Relaxed structures from a DFT study of O2 adsorbed on Ir(111), with a quarter layer of O in fcc hollows (2×2)

They can include metastable forms and reference structures, such as a clean host or a free molecule. Learned potentials proposed many of the starting structures, and made any amorphous part.

A slab (Ir64O6), relaxed in rev-vdW-DF2 with the first 32 atoms held:
70
Lattice="10.9141 0 0 -5.4571 9.4519 0 0 0 25.1625" pbc="T T F"
Ir 0 1.575 5.032
Ir 2.729 1.575 5.032
Ir 5.457 1.575 5.032
Ir 8.186 1.575 5.032
Ir -1.364 3.938 5.032
Ir 1.364 3.938 5.032
Ir 4.092 3.938 5.032
Ir 6.821 3.938 5.032
Ir -2.729 6.302 5.032
Ir 0 6.302 5.032
Ir 2.729 6.302 5.032
Ir 5.457 6.302 5.032
Ir -4.092 8.664 5.032
Ir -1.364 8.664 5.032
Ir 1.364 8.664 5.032
Ir 4.092 8.664 5.032
Ir 1.364 0.788 7.26
Ir 4.092 0.788 7.26
Ir 6.821 0.788 7.26
Ir 9.55 0.788 7.26
Ir 0 3.15 7.26
Ir 2.729 3.15 7.26
Ir 5.457 3.15 7.26
Ir 8.186 3.15 7.26
Ir -1.364 5.514 7.26
Ir 1.364 5.514 7.26
Ir 4.092 5.514 7.26
Ir 6.821 5.514 7.26
Ir -2.729 7.877 7.26
Ir 0 7.877 7.26
Ir 2.729 7.877 7.26
Ir 5.457 7.877 7.26
Ir 5.472 0.001 9.444
Ir -1.361 2.364 9.436
Ir 4.096 2.364 9.438
Ir -2.723 4.719 9.434
Ir 2.734 4.724 9.434
Ir 5.454 4.722 9.441
Ir -4.094 7.09 9.436
Ir 1.374 7.096 9.448
Ir -5.451 9.449 9.434
Ir 1.368 2.361 9.459
Ir 6.825 2.361 9.457
Ir 0.002 4.753 9.485
Ir -1.363 7.088 9.472
Ir 4.096 7.088 9.458
Ir -2.699 9.435 9.485
Ir 2.72 9.445 9.467
Ir -1.378 3.915 11.635
Ir 4.086 3.934 11.631
Ir -4.12 8.659 11.634
Ir 0.044 1.598 11.7
Ir 2.645 1.618 11.705
Ir 5.509 1.637 11.695
Ir 8.112 1.605 11.702
Ir 1.358 3.845 11.706
Ir 6.815 3.879 11.707
Ir -2.747 6.29 11.68
Ir 2.806 6.316 11.694
Ir 5.399 6.324 11.71
Ir 4.084 8.594 11.698
Ir 1.352 8.652 11.687
Ir -0.11 6.304 11.759
Ir -1.426 8.568 11.759
O 4.081 0.835 12.887
O 9.541 0.786 12.915
O 1.399 5.476 12.887
O 6.792 5.494 12.955
O -0.42 7.634 13.439
O 0.811 8.355 13.582

A slab (Ir64O6), relaxed in vdW-DF2 with the first 32 atoms held:
70
Lattice="11.2731 0 0 -5.6365 9.7628 0 0 0 25.99" pbc="T T F"
Ir 0 1.627 5.198
Ir 2.818 1.627 5.198
Ir 5.637 1.627 5.198
Ir 8.455 1.627 5.198
Ir -1.409 4.068 5.198
Ir 1.409 4.068 5.198
Ir 4.227 4.068 5.198
Ir 7.045 4.068 5.198
Ir -2.818 6.509 5.198
Ir 0 6.509 5.198
Ir 2.818 6.509 5.198
Ir 5.637 6.509 5.198
Ir -4.227 8.949 5.198
Ir -1.409 8.949 5.198
Ir 1.409 8.949 5.198
Ir 4.227 8.949 5.198
Ir 1.409 0.814 7.499
Ir 4.227 0.814 7.499
Ir 7.045 0.814 7.499
Ir 9.864 0.814 7.499
Ir 0 3.254 7.499
Ir 2.818 3.254 7.499
Ir 5.637 3.254 7.499
Ir 8.455 3.254 7.499
Ir -1.409 5.695 7.499
Ir 1.409 5.695 7.499
Ir 4.227 5.695 7.499
Ir 7.045 5.695 7.499
Ir -2.818 8.136 7.499
Ir 0 8.136 7.499
Ir 2.818 8.136 7.499
Ir 5.637 8.136 7.499
Ir 5.66 0.001 9.744
Ir -1.406 2.44 9.735
Ir 4.228 2.441 9.738
Ir -2.812 4.874 9.731
Ir 2.823 4.881 9.732
Ir 5.63 4.878 9.741
Ir 1.421 7.335 9.748
Ir 7.042 7.325 9.733
Ir -5.631 9.761 9.733
Ir 1.409 2.441 9.763
Ir 7.046 2.442 9.764
Ir 0 4.923 9.8
Ir -1.414 7.323 9.781
Ir 4.229 7.324 9.763
Ir -2.776 9.74 9.802
Ir 2.808 9.758 9.779
Ir -1.426 4.035 12.008
Ir 4.216 4.062 11.999
Ir -4.264 8.945 12.008
Ir 0.079 1.669 12.098
Ir 2.689 1.691 12.106
Ir 5.716 1.716 12.092
Ir 8.331 1.692 12.108
Ir 1.397 3.928 12.107
Ir 7.036 3.979 12.116
Ir -2.833 6.499 12.075
Ir 2.931 6.538 12.088
Ir 5.546 6.548 12.121
Ir 4.221 8.821 12.106
Ir 1.392 8.936 12.063
Ir -0.171 6.515 12.154
Ir -1.499 8.805 12.155
O 9.843 0.807 13.222
O 4.21 0.857 13.198
O 1.434 5.66 13.196
O 7.003 5.671 13.317
O -0.437 7.888 13.882
O 0.845 8.637 13.995

A slab (Ir64O6), relaxed in RPBE with the first 32 atoms held:
70
Lattice="10.9911 0 0 -5.4956 9.5186 0 0 0 25.34" pbc="T T F"
Ir 0 1.586 5.068
Ir 2.748 1.586 5.068
Ir 5.496 1.586 5.068
Ir 8.244 1.586 5.068
Ir -1.373 3.966 5.068
Ir 1.373 3.966 5.068
Ir 4.121 3.966 5.068
Ir 6.869 3.966 5.068
Ir -2.748 6.346 5.068
Ir 0 6.346 5.068
Ir 2.748 6.346 5.068
Ir 5.496 6.346 5.068
Ir -4.121 8.725 5.068
Ir -1.373 8.725 5.068
Ir 1.373 8.725 5.068
Ir 4.121 8.725 5.068
Ir 1.373 0.794 7.311
Ir 4.121 0.794 7.311
Ir 6.869 0.794 7.311
Ir 9.617 0.794 7.311
Ir 0 3.173 7.311
Ir 2.748 3.173 7.311
Ir 5.496 3.173 7.311
Ir 8.244 3.173 7.311
Ir -1.373 5.553 7.311
Ir 1.373 5.553 7.311
Ir 4.121 5.553 7.311
Ir 6.869 5.553 7.311
Ir -2.748 7.932 7.311
Ir 0 7.932 7.311
Ir 2.748 7.932 7.311
Ir 5.496 7.932 7.311
Ir 5.511 0.001 9.507
Ir -1.371 2.381 9.499
Ir 1.377 2.377 9.523
Ir 4.125 2.381 9.5
Ir 6.873 2.377 9.522
Ir -2.742 4.753 9.497
Ir 0.001 4.787 9.549
Ir 2.753 4.757 9.495
Ir 5.492 4.755 9.504
Ir -4.123 7.14 9.499
Ir -1.372 7.138 9.54
Ir 1.384 7.147 9.512
Ir 4.125 7.138 9.523
Ir -5.49 9.514 9.497
Ir -2.717 9.5 9.549
Ir 2.738 9.511 9.531
Ir -1.389 3.942 11.71
Ir 4.115 3.962 11.705
Ir -4.15 8.719 11.71
Ir 0.044 1.609 11.781
Ir 2.659 1.631 11.785
Ir 8.167 1.616 11.784
Ir 5.546 1.651 11.775
Ir 1.367 3.868 11.786
Ir 6.863 3.906 11.789
Ir -2.769 6.334 11.761
Ir -0.112 6.349 11.845
Ir 2.827 6.359 11.774
Ir 5.436 6.369 11.792
Ir -1.437 8.627 11.846
Ir 1.361 8.713 11.773
Ir 4.112 8.653 11.78
O 4.103 0.849 12.977
O 9.608 0.792 13.009
O 1.411 5.506 12.977
O 6.839 5.531 13.048
O -0.411 7.694 13.555
O 0.818 8.412 13.689
